Relaxed crystal structures

Cs2TlCl3 (P-3m1), relaxed in r2SCAN+rVV10:
{"group": "P-3m1", "cell": {"a": 5.633, "c": 6.953}, "sites": [["Tl", "1a", 0, 0, 0], ["Cs", "2d", "1/3", "2/3", 0.3318], ["Cl", "1b", 0, 0, 0.5], ["Cl", "2d", "1/3", "2/3", 0.8449]]}

FrCs3Cl4 (Im-3m), relaxed in r2SCAN+rVV10:
{"group": "Im-3m", "cell": {"a": 8.217}, "sites": [["Fr", "2a", 0, 0, 0], ["Cs", "6b", 0, 0.5, 0.5], ["Cl", "8c", 0.25, 0.25, 0.25]]}

FrCs3Cl4 (Pm-3m), relaxed in r2SCAN+rVV10:
{"group": "Pm-3m", "cell": {"a": 6.964}, "sites": [["Fr", "1a", 0, 0, 0], ["Cs", "3c", 0, 0.5, 0.5], ["Cl", "1b", 0.5, 0.5, 0.5], ["Cl", "3d", 0.5, 0, 0]]}
